Relaxed point defects in SbN31Al32 (P-43m)

Each is one defect in a periodic cell, named by the atoms that it adds and removes. Nearby atoms may have rearranged, and its site needn't be the most stable one. Unless it was free, the lattice is the bulk crystal's, which may come from another functional.

One N vacancy (Al64N61Sb2, net moment 1 μB), relaxed in r2SCAN:
127
Lattice="-8.8505 -8.8505 0 0 8.8505 8.8505 -8.8505 0 -8.8505" pbc="T T T"
Sb -17.559 -8.708 -8.824
N -13.328 -4.478 -8.815
N -11.132 -2.282 -8.839
Al -12.223 -3.372 -7.73
Al -14.398 -5.547 -7.626
Al -10.152 -1.301 -7.533
Al -16.258 -7.408 -7.32
N -11.071 -4.423 -6.63
N -13.273 -2.22 -6.63
N -6.531 -0.036 -6.495
Al -14.316 -7.732 -5.47
Al -16.583 -5.466 -5.47
Al -12.156 -5.52 -5.52
Al -14.37 -3.305 -5.52
Al -9.968 -3.35 -5.502
Al -12.2 -1.117 -5.502
Al -7.739 -1.119 -5.507
Al -9.97 1.112 -5.507
N -15.472 -6.622 -4.412
N -11.076 -6.63 -4.427
N -13.269 -4.418 -4.424
N -8.855 -4.414 -4.438
N -15.48 -2.225 -4.427
N -11.071 -2.221 -4.425
N -13.264 -0.005 -4.438
N -8.854 -0.003 -4.416
Al -12.209 -7.735 -3.357
Al -9.983 -5.475 -3.388
Al -16.585 -3.359 -3.357
Al -7.738 -3.364 -3.372
Al -14.325 -1.133 -3.388
Al -5.48 -1.126 -3.359
Al -12.214 1.113 -3.372
Al -9.977 3.37 -3.359
Al -14.373 -5.522 -3.322
Al -12.168 -3.318 -3.323
Al -9.961 -1.11 -3.318
Al -7.741 1.109 -3.323
N -8.845 -2.308 -2.297
N -11.158 0.006 -2.297
N -6.546 -0.009 -2.302
N -2.291 0.001 -2.281
N -8.859 2.304 -2.302
N -8.85 6.559 -2.281
N -13.276 -6.625 -2.224
N -15.475 -4.426 -2.224
N -11.075 -4.42 -2.226
N -13.271 -2.224 -2.226
Al -10.205 -7.496 -1.358
Al -16.346 -1.354 -1.358
Al -7.49 -1.361 -1.359
Al -10.211 1.361 -1.359
Al -7.746 -5.56 -1.189
Al -14.41 1.104 -1.189
Al -12.216 -5.484 -1.119
Al -14.334 -3.366 -1.119
Al -5.496 -3.385 -1.102
Al -9.953 -3.337 -1.109
Al -12.188 -1.103 -1.109
Al -3.331 -1.111 -1.104
Al -5.525 1.109 -1.109
Al -7.742 3.325 -1.109
Al -12.235 3.355 -1.102
Al -9.962 5.52 -1.104
N -11.153 -6.554 -0.01
N -8.823 -4.465 -0.007
N -15.404 -2.303 -0.01
N -11.156 -2.305 0.003
N -6.551 -2.302 -0.006
N -13.316 0.028 -0.007
Sb -8.852 -0.002 -0.001
N -4.428 0.001 0.001
N -11.153 2.299 -0.006
N -6.548 2.303 0.007
N -8.85 4.422 0.001
N -4.426 4.425 -0.002
Al -9.956 -5.538 1.117
Al -12.22 -3.369 1.119
Al -7.739 -3.328 1.11
Al -14.389 -1.106 1.117
Al -5.527 -1.109 1.109
Al -12.178 1.111 1.11
Al -3.329 1.113 1.107
Al -9.96 3.324 1.109
Al -5.483 3.367 1.118
Al -7.738 5.521 1.107
Al -10.213 -1.363 1.356
Al -7.493 1.357 1.359
N -4.421 2.226 2.225
N -6.625 4.429 2.225
N -2.227 4.422 2.222
N -4.429 6.623 2.222
N -6.638 -4.367 2.26
N -8.867 -2.309 2.297
N -11.159 -0.017 2.297
N -6.55 0.004 2.304
N -2.286 0.001 2.283
N -13.218 2.213 2.26
N -8.846 2.3 2.304
N -8.85 6.565 2.283
N -0.036 2.32 2.355
Al -7.747 -1.116 3.322
Al -9.966 1.103 3.322
Al -3.324 3.324 3.324
Al -5.526 5.527 3.324
Al -9.974 -3.369 3.37
Al -12.22 -1.124 3.37
Al -5.481 1.115 3.364
Al -7.735 3.369 3.364
N -8.86 -0.009 4.417
N -6.626 2.225 4.422
N -2.234 2.228 4.432
N -4.426 4.424 4.426
N -0.009 4.438 4.445
N -6.623 6.616 4.432
N -2.23 6.62 4.438
N -4.412 8.842 4.445
Al -9.962 -1.112 5.527
Al -7.747 1.104 5.506
Al -5.53 3.32 5.524
Al -3.329 5.522 5.536
N -6.556 -0.037 6.501
N -8.888 2.295 6.501
N -4.42 2.224 6.612
N -6.626 4.43 6.612
N -2.238 4.426 6.643
N -4.425 6.612 6.643
